Relaxed surfaces of Ca3SbBO3 (P63/mmc)

Miller indices refer to the conventional cell with roughly a = 5.2 Å, c = 12.9 Å. A slab's termination, or an adsorbate's site, needn't be the most stable one. Unless it was free, the lattice is the bulk crystal's, which may come from another functional.

A (11-28) slab (16 B, 48 Ca, 48 O and 16 Sb atoms), relaxed in r2SCAN:
128
Lattice="8.8899 0 0 0 24.183 0 0 0 25.771" pbc="T T F"
O 2.577 3.883 7.652
O 6.313 15.974 7.652
B 1.754 2.857 8.055
B 7.136 14.948 8.055
O 2.383 1.591 8.225
Sb 4.267 8.855 8.193
Ca 5.666 11.587 8.176
O 6.507 13.683 8.225
Sb 4.623 20.946 8.193
Ca 3.224 23.679 8.176
Ca 4.445 2.717 8.283
Ca 4.445 14.809 8.283
O 0.444 2.924 8.41
Ca 2.712 5.992 8.394
O 8.446 15.015 8.41
Ca 6.178 18.084 8.394
O 6.624 1.902 8.865
O 2.266 13.994 8.865
Ca 0.022 0.896 9.386
Ca 8.868 12.987 9.386
O 4.671 0.678 9.509
B 6.06 0.795 9.46
Ca 7.711 3.918 9.543
Ca 1.516 9.582 9.489
O 4.219 12.769 9.509
B 2.83 12.887 9.46
Ca 1.179 16.009 9.543
Ca 7.374 21.673 9.489
Sb 8.878 6.807 9.572
Sb 0.012 18.898 9.572
O 2.037 11.889 9.973
O 6.853 23.981 9.973
O 6.781 11.64 10.134
O 2.109 23.732 10.134
Ca 5.948 7.524 10.605
Ca 2.942 19.616 10.605
Sb 4.481 4.511 10.803
B 7.402 10.612 10.839
Sb 4.409 16.602 10.803
B 1.488 22.704 10.839
O 8.764 10.557 10.862
O 0.126 22.649 10.862
Ca 3.014 1.539 11.033
Ca 4.408 10.465 10.953
Ca 5.876 13.631 11.033
Ca 4.482 22.557 10.953
O 6.647 9.671 11.487
O 2.243 21.763 11.487
O 2.291 9.513 11.674
O 6.599 21.605 11.674
Ca 1.494 5.383 12.058
Ca 7.396 17.475 12.058
Sb 0.039 2.384 12.199
O 4.331 8.425 12.223
Sb 8.851 14.475 12.199
O 4.559 20.516 12.223
Ca 8.878 8.41 12.268
B 2.958 8.453 12.264
Ca 1.418 11.574 12.301
Ca 0.012 20.501 12.268
B 5.932 20.545 12.264
Ca 7.472 23.666 12.301
O 6.706 7.26 12.9
O 2.261 7.445 12.871
O 2.184 19.351 12.9
O 6.629 19.537 12.871
Ca 5.863 3.131 13.47
Ca 4.433 6.295 13.503
B 7.403 6.251 13.507
O 8.776 6.28 13.548
Ca 3.027 15.222 13.47
B 1.487 18.343 13.507
O 0.114 18.372 13.548
Ca 4.457 18.387 13.503
Sb 4.406 0.229 13.572
Sb 4.484 12.321 13.572
Ca 5.939 9.322 13.713
Ca 2.951 21.413 13.713
O 6.736 5.191 14.097
O 2.154 17.283 14.097
O 2.202 5.034 14.284
O 6.688 17.125 14.284
Ca 1.431 1.074 14.738
Ca 7.459 13.166 14.738
Ca 8.853 4.24 14.818
Ca 0.037 16.331 14.818
B 2.957 4.093 14.932
O 4.319 4.148 14.909
O 4.571 16.239 14.909
B 5.933 16.184 14.932
Sb 0.036 10.194 14.968
Sb 8.854 22.285 14.968
Ca 1.503 7.181 15.166
Ca 7.387 19.272 15.166
O 2.336 3.065 15.637
O 6.554 15.156 15.637
O 6.482 2.816 15.798
O 2.408 14.907 15.798
Sb 4.433 7.898 16.199
Ca 3.266 10.787 16.228
Sb 4.457 19.99 16.199
Ca 5.624 22.878 16.228
B 7.275 1.818 16.311
O 8.664 1.935 16.262
Ca 5.961 5.123 16.282
B 1.615 13.91 16.311
O 0.226 14.027 16.262
Ca 2.929 17.215 16.282
Ca 4.423 1.718 16.385
Ca 4.467 13.809 16.385
O 6.711 0.711 16.906
O 2.179 12.802 16.906
Ca 7.157 8.713 17.377
O 4.889 11.781 17.361
Ca 1.733 20.804 17.377
O 4.001 23.873 17.361
O 2.062 1.022 17.546
Ca 0 11.987 17.488
O 6.828 13.113 17.546
Ca 0 24.079 17.488
Ca 1.221 3.118 17.595
Sb 8.712 5.85 17.578
Ca 7.669 15.209 17.595
Sb 0.178 17.942 17.578
B 6.199 11.848 17.716
B 2.691 23.939 17.716
O 7.022 10.822 18.119
O 1.868 22.914 18.119

A (11-24) slab (12 B, 36 Ca, 36 O and 12 Sb atoms), relaxed in r2SCAN:
96
Lattice="8.8899 0 0 0 16.3918 0 0 0 26.8795" pbc="T T F"
O 1.781 2.879 7.441
O 7.108 11.075 7.441
Ca 2.516 4.914 7.831
Ca 6.374 13.11 7.831
B 2.651 2.43 8.409
Sb 4.736 6.718 8.428
B 6.239 10.626 8.409
Sb 4.154 14.914 8.428
Ca 8.852 2.348 8.645
O 3.88 3.006 8.598
Ca 0.038 10.544 8.645
O 5.01 11.202 8.598
O 2.163 1.542 9.358
O 6.727 9.738 9.358
O 6.699 1.904 9.484
Ca 5.721 4.009 9.52
O 2.191 10.1 9.484
Ca 3.169 12.205 9.52
Ca 7.406 7.557 9.558
Ca 1.484 15.753 9.558
Ca 4.507 1.101 10.033
Ca 4.383 9.296 10.033
Sb 0.203 4.954 10.295
Sb 8.687 13.15 10.295
O 8.642 0.833 10.372
B 7.27 1.008 10.38
O 0.248 9.029 10.372
B 1.62 9.204 10.38
O 6.491 0.287 11.244
O 2.399 8.483 11.244
Ca 3.181 6.266 11.3
Ca 5.708 14.462 11.3
Ca 1.521 2.174 11.592
Ca 7.369 10.37 11.592
O 6.843 8.138 11.661
O 2.047 16.334 11.661
Sb 4.452 3.416 12.44
Sb 4.438 11.612 12.44
Ca 0.142 7.436 12.464
Ca 8.748 15.631 12.464
B 6.075 7.431 12.55
O 4.712 7.498 12.569
B 2.814 15.627 12.55
O 4.178 15.693 12.569
Ca 7.555 4.431 13.42
O 2.266 6.729 13.42
Ca 1.335 12.626 13.42
O 6.624 14.925 13.42
Ca 5.78 0.711 13.46
O 6.711 6.609 13.459
Ca 3.11 8.907 13.46
O 2.179 14.805 13.459
O 0.267 5.84 14.31
B 1.631 5.907 14.329
O 8.623 14.036 14.31
B 7.259 14.103 14.329
Sb 8.883 1.726 14.44
Ca 4.587 5.902 14.416
Sb 0.007 9.921 14.44
Ca 4.303 14.098 14.416
O 2.398 5.2 15.219
O 6.491 13.396 15.219
Ca 2.924 2.968 15.287
Ca 5.965 11.164 15.287
O 6.844 4.855 15.636
Ca 7.626 7.072 15.579
O 2.046 13.05 15.636
Ca 1.264 15.267 15.579
B 6.065 4.133 16.5
O 4.692 4.309 16.508
B 2.825 12.329 16.5
O 4.197 12.505 16.508
Sb 4.242 0.187 16.584
Sb 4.647 8.383 16.584
Ca 8.828 4.041 16.847
Ca 0.062 12.237 16.847
Ca 2.961 5.781 17.321
Ca 5.929 13.976 17.321
Ca 7.614 1.133 17.359
O 6.636 3.238 17.396
Ca 1.276 9.329 17.359
O 2.254 11.434 17.396
O 2.282 3.6 17.522
O 6.608 11.796 17.522
Ca 4.483 2.794 18.235
Ca 4.407 10.99 18.235
O 0.565 2.136 18.281
O 8.325 10.332 18.281
B 1.794 2.712 18.471
Sb 0.291 6.62 18.452
B 7.096 10.908 18.471
Sb 8.598 14.816 18.452
Ca 1.929 0.228 19.049
Ca 6.961 8.424 19.049
O 2.664 2.263 19.439
O 6.226 10.459 19.439

A (10-12) slab (6 B, 18 Ca, 18 O and 6 Sb atoms), relaxed in r2SCAN:
48
Lattice="5.1326 0 0 0 15.5676 0 0 0 25.9668" pbc="T T F"
O 2.566 2.295 7.355
Ca 0 2.613 7.707
Ca 0 7.862 8.066
B 2.566 1.666 8.546
Ca 0 14.924 9.109
O 1.364 1.328 9.194
O 3.768 1.328 9.194
O 1.349 9.028 9.312
O 3.784 9.028 9.312
Sb 0 5.199 9.381
Sb 2.566 12.978 9.355
Ca 0 10.973 9.754
B 2.566 8.708 9.883
Ca 0 2.353 10.949
O 2.566 7.992 11.064
Ca 2.566 0.078 11.162
O 0 0.048 11.282
Ca 2.566 5.591 11.31
Ca 0 7.836 11.266
B 0 14.821 12.407
Ca 2.566 12.523 12.572
Sb 2.566 2.707 12.983
O 1.19 6.559 13.005
O 3.943 6.559 13.005
Sb 0 10.491 12.983
O 1.19 14.423 12.962
O 3.943 14.423 12.962
Ca 2.566 8.458 13.395
B 0 6.161 13.559
O 0 5.366 14.685
Ca 0 13.146 14.701
Ca 2.566 15.39 14.657
Ca 2.566 5.336 14.805
O 2.566 12.99 14.903
Ca 0 3.061 15.018
B 2.566 12.274 16.084
Ca 0 10.009 16.213
Sb 0 0.215 16.586
Sb 2.566 8.003 16.611
O 1.349 11.954 16.655
O 3.784 11.954 16.655
O 1.364 4.086 16.773
O 3.768 4.086 16.773
Ca 0 6.058 16.858
B 2.566 3.748 17.421
Ca 0 13.12 17.901
Ca 0 2.801 18.26
O 2.566 3.119 18.612

A (0001) slab (4 B, 12 Ca, 12 O and 4 Sb atoms), relaxed in r2SCAN with the first 14 atoms held:
32
Lattice="5.1326 0 0 0 8.8899 0 0 0 27.7996" pbc="T T F"
Ca 0 0 12.155
O 1.19 2.276 12.155
O 3.943 2.276 12.155
B 0 2.963 12.155
O 0 4.337 12.155
Ca 2.566 4.445 12.155
O 1.376 6.721 12.155
O 3.756 6.721 12.155
B 2.566 7.408 12.155
O 2.566 8.782 12.155
Ca 2.566 1.482 13.9
Ca 0 5.927 13.9
Sb 0 0 15.35
Sb 2.566 4.445 15.35
Ca 2.566 7.38 7.915
Sb 2.566 4.486 8.947
Sb 0 8.8 8.943
Ca 2.566 1.534 10.33
Ca 0 5.889 10.4
Ca 5.118 2.911 16.736
Ca 2.577 7.599 16.762
O 1.19 6.565 18.328
O 2.33 0.391 18.428
B 5.125 5.921 18.381
O 3.97 6.644 18.355
Ca 2.591 4.804 18.478
Ca 0.083 8.611 18.548
O 5.071 4.534 18.551
O 4.253 1.786 18.723
B 2.854 1.589 18.78
O 2.095 2.662 19.227
Ca 0.167 3.038 20.202
